Relaxed structures: P-3m1 PtSe2(0001) on P4/mmm TiAl(001)

10 cells of PtSe2(0001) on 15 of TiAl(001), with [1-100] along [120]; the film is strained by +0.9% and −2.9% in the plane and +1.8% along its normal. The learned potential PET-MAD placed the film on the substrate, for up to three pairs of terminations. DFT then relaxed up to 6 Å on each side of the interface, with the rest of the substrate held and the rest of the film rigid, and the same atoms of each slab alone.

The interface (45 Al, 30 Pt, 60 Se and 45 Ti atoms), relaxed in r2SCAN+rVV10:
180
Lattice="2.8062 5.6124 0 -16.8372 8.4186 0 0 0 40.32" pbc="T T F"
Al -1.406 1.404 7.353
Al -7.018 4.21 7.353
Al -4.212 4.21 7.353
Al -1.406 4.21 7.353
Al 1.4 4.21 7.353
Al -12.631 7.016 7.353
Al -9.824 7.016 7.353
Al -7.018 7.016 7.353
Al -4.212 7.016 7.353
Al -1.406 7.016 7.353
Al -15.437 9.822 7.353
Al -12.631 9.822 7.353
Al -9.824 9.822 7.353
Al -7.018 9.822 7.353
Al -12.631 12.629 7.353
Ti -0.001 0 9.264
Ti -5.614 2.806 9.264
Ti -2.808 2.806 9.264
Ti -0.001 2.806 9.264
Ti -11.226 5.613 9.264
Ti -8.42 5.612 9.264
Ti -5.614 5.613 9.264
Ti -2.808 5.612 9.264
Ti -0.002 5.612 9.264
Ti -14.032 8.419 9.264
Ti -11.226 8.419 9.264
Ti -8.42 8.419 9.264
Ti -5.614 8.419 9.264
Ti -14.032 11.225 9.264
Ti -11.226 11.225 9.264
Al -1.405 1.403 11.303
Al -7.017 4.209 11.303
Al -4.211 4.209 11.303
Al -1.405 4.209 11.303
Al 1.402 4.209 11.303
Al -12.629 7.015 11.303
Al -9.823 7.015 11.303
Al -7.017 7.015 11.303
Al -4.211 7.015 11.303
Al -1.405 7.015 11.303
Al -15.435 9.822 11.303
Al -12.629 9.822 11.303
Al -9.823 9.822 11.303
Al -7.017 9.822 11.303
Al -12.629 12.628 11.303
Ti -0.005 2.807 13.345
Ti -8.408 5.609 13.303
Ti -5.611 5.609 13.297
Ti -2.801 5.609 13.333
Ti -0.003 5.607 13.345
Ti 2.802 5.611 13.333
Ti -14.049 8.428 13.294
Ti -11.229 8.43 13.282
Ti -8.42 8.409 13.294
Ti -5.608 8.408 13.316
Ti -14.043 11.23 13.324
Ti -11.229 11.238 13.329
Ti -8.418 11.218 13.296
Ti -5.606 2.806 13.354
Ti -2.8 2.801 13.354
Al -7.024 4.242 15.334
Al -4.209 4.266 15.338
Al -9.826 7.013 15.289
Al -7.018 7.004 15.331
Al -4.238 6.981 15.337
Al -12.602 7.057 15.283
Al -12.64 9.803 15.303
Al -9.809 9.792 15.326
Al -7.014 9.808 15.28
Al -1.405 1.361 15.376
Al -1.395 4.225 15.403
Al 1.402 4.222 15.377
Al -1.396 6.974 15.381
Al -15.438 9.797 15.376
Al -12.638 12.662 15.365
Ti -5.647 2.835 17.166
Ti -11.141 11.272 17.182
Ti -2.858 2.836 17.276
Ti 0.019 2.768 17.318
Ti -11.135 5.599 17.263
Ti -8.425 5.593 17.315
Ti -8.463 8.371 17.309
Ti -5.67 8.443 17.279
Ti -13.977 11.182 17.308
Ti -11.284 8.422 17.354
Ti -5.613 5.64 17.514
Ti -2.84 5.643 17.466
Ti -0.017 5.589 17.5
Ti 2.781 5.582 17.491
Ti -13.992 8.43 17.471
Se -1.49 1.689 19.026
Se -4.315 3.897 19.039
Se -12.641 6.713 18.986
Pt -9.819 7.339 19.049
Se -4.145 7.397 19.016
Se -7.096 9.737 18.951
Se -12.428 10.123 18.954
Se 1.424 3.882 19.085
Se -7.264 6.22 19.454
Se -15.356 8.647 19.538
Se -1.477 5.731 19.809
Pt 0.953 2.208 21.007
Pt -2.417 7.784 20.968
Pt 0.707 5.902 21.148
Pt -8.282 4.663 21.292
Se -10.451 8.345 21.333
Pt -2.332 4.178 21.598
Pt -6.002 6.194 21.726
Pt -12.404 12.71 21.727
Pt -12.873 8.491 21.93
Pt -8.78 9.994 21.982
Se -6.298 3.885 22.299
Se -13.682 10.706 22.253
Se 0.012 0.406 22.385
Se -0.061 3.927 22.392
Se -9.875 6.114 22.405
Se -3.711 6.113 22.393
Se -6.755 8.493 22.379
Se -10.336 11.781 22.446
Se -3.254 2.183 22.487
Se -1.256 2.201 25.245
Se -4.624 3.884 25.245
Se 1.831 4.165 25.245
Se -7.991 5.568 25.245
Se -1.537 5.849 25.245
Se -11.358 7.252 25.245
Se -4.904 7.532 25.245
Se -14.726 8.935 25.245
Se -8.272 9.216 25.245
Se -11.639 10.9 25.245
Pt 0.884 2.274 26.571
Pt -2.483 3.958 26.571
Pt -5.85 5.641 26.571
Pt 0.604 5.922 26.571
Pt -9.218 7.325 26.571
Pt -2.764 7.606 26.571
Pt -12.585 9.009 26.571
Pt -6.131 9.29 26.571
Pt -9.498 10.973 26.571
Pt -12.866 12.657 26.571
Se -0.061 0.383 27.897
Se -3.428 2.066 27.897
Se -6.796 3.75 27.897
Se -0.342 4.031 27.897
Se -10.163 5.434 27.897
Se -3.709 5.714 27.897
Se -13.531 7.118 27.897
Se -7.076 7.398 27.897
Se -10.444 9.082 27.897
Se -13.811 10.765 27.897
Se -1.312 2.076 30.623
Se -4.68 3.759 30.623
Se 1.774 4.04 30.623
Se -8.047 5.443 30.623
Se -1.593 5.724 30.623
Se -11.415 7.127 30.623
Se -4.96 7.407 30.623
Se -14.782 8.81 30.623
Se -8.328 9.091 30.623
Se -11.695 10.775 30.623
Pt 0.827 2.143 31.932
Pt -2.54 3.826 31.932
Pt -5.908 5.51 31.932
Pt 0.547 5.791 31.932
Pt -9.275 7.194 31.932
Pt -2.821 7.475 31.932
Pt -12.643 8.878 31.932
Pt -6.188 9.158 31.932
Pt -9.556 10.842 31.932
Pt -12.923 12.526 31.932
Se -0.119 0.249 33.259
Se -3.487 1.933 33.259
Se -6.854 3.616 33.259
Se -0.4 3.897 33.259
Se -10.222 5.3 33.259
Se -3.768 5.581 33.259
Se -13.589 6.984 33.259
Se -7.135 7.264 33.259
Se -10.502 8.948 33.259
Se -13.87 10.632 33.259

The strained slab of P-3m1 PtSe2(0001) alone (30 Pt and 60 Se atoms), relaxed in r2SCAN+rVV10:
90
Lattice="2.8062 5.6124 0 -16.8372 8.4186 0 0 0 26.88" pbc="T T F"
Se -1.222 1.984 6.751
Se -4.591 3.67 6.751
Se 1.864 3.948 6.75
Se -7.958 5.351 6.752
Se -1.503 5.632 6.75
Se -11.325 7.034 6.751
Se -4.87 7.316 6.751
Se -14.693 8.719 6.751
Se -8.238 8.998 6.752
Se -11.606 10.683 6.751
Pt 0.918 2.054 8.081
Pt -2.449 3.738 8.082
Pt -5.816 5.421 8.082
Pt 0.638 5.702 8.082
Pt -9.184 7.105 8.082
Pt -2.729 7.387 8.082
Pt -12.552 8.789 8.082
Pt -6.097 9.069 8.083
Pt -9.465 10.753 8.082
Pt -12.832 12.437 8.082
Se -0.029 0.158 9.39
Se -3.397 1.841 9.391
Se -6.765 3.525 9.392
Se -0.311 3.805 9.392
Se -10.132 5.209 9.392
Se -3.677 5.49 9.392
Se -13.501 6.892 9.392
Se -7.046 7.172 9.392
Se -10.414 8.857 9.392
Se -13.78 10.54 9.391
Se -1.288 1.86 12.115
Se -4.655 3.544 12.115
Se 1.799 3.825 12.115
Se -8.023 5.228 12.115
Se -1.569 5.508 12.115
Se -11.39 6.911 12.115
Se -4.936 7.192 12.115
Se -14.758 8.595 12.115
Se -8.304 8.876 12.115
Se -11.671 10.559 12.115
Pt 0.853 1.934 13.442
Pt -2.515 3.617 13.442
Pt -5.882 5.301 13.442
Pt 0.572 5.582 13.442
Pt -9.25 6.985 13.442
Pt -2.796 7.265 13.442
Pt -12.617 8.668 13.442
Pt -6.163 8.949 13.442
Pt -9.53 10.633 13.442
Pt -12.898 12.317 13.442
Se -0.374 3.69 14.768
Se -3.741 5.374 14.768
Se 2.713 5.655 14.768
Se -7.108 7.058 14.768
Se -0.654 7.338 14.768
Se -10.476 8.741 14.768
Se -4.022 9.022 14.768
Se -13.843 10.425 14.768
Se -7.389 10.706 14.768
Se -10.756 12.389 14.768
Se -1.344 1.735 17.494
Se -4.712 3.419 17.494
Se 1.742 3.7 17.494
Se -8.079 5.103 17.494
Se -1.625 5.383 17.494
Se -11.447 6.786 17.494
Se -4.992 7.067 17.494
Se -14.814 8.47 17.494
Se -8.36 8.751 17.494
Se -11.727 10.434 17.494
Pt 0.795 1.802 18.802
Pt -2.572 3.486 18.802
Pt -5.94 5.17 18.802
Pt 0.515 5.45 18.802
Pt -9.307 6.854 18.802
Pt -2.853 7.134 18.802
Pt -12.674 8.537 18.802
Pt -6.22 8.818 18.802
Pt -9.588 10.502 18.802
Pt -12.955 12.185 18.802
Se -0.432 3.557 20.13
Se -3.8 5.24 20.13
Se 2.655 5.521 20.13
Se -7.167 6.924 20.13
Se -0.713 7.205 20.13
Se -10.534 8.608 20.13
Se -4.08 8.888 20.13
Se -13.902 10.291 20.13
Se -7.447 10.572 20.13
Se -10.815 12.256 20.13
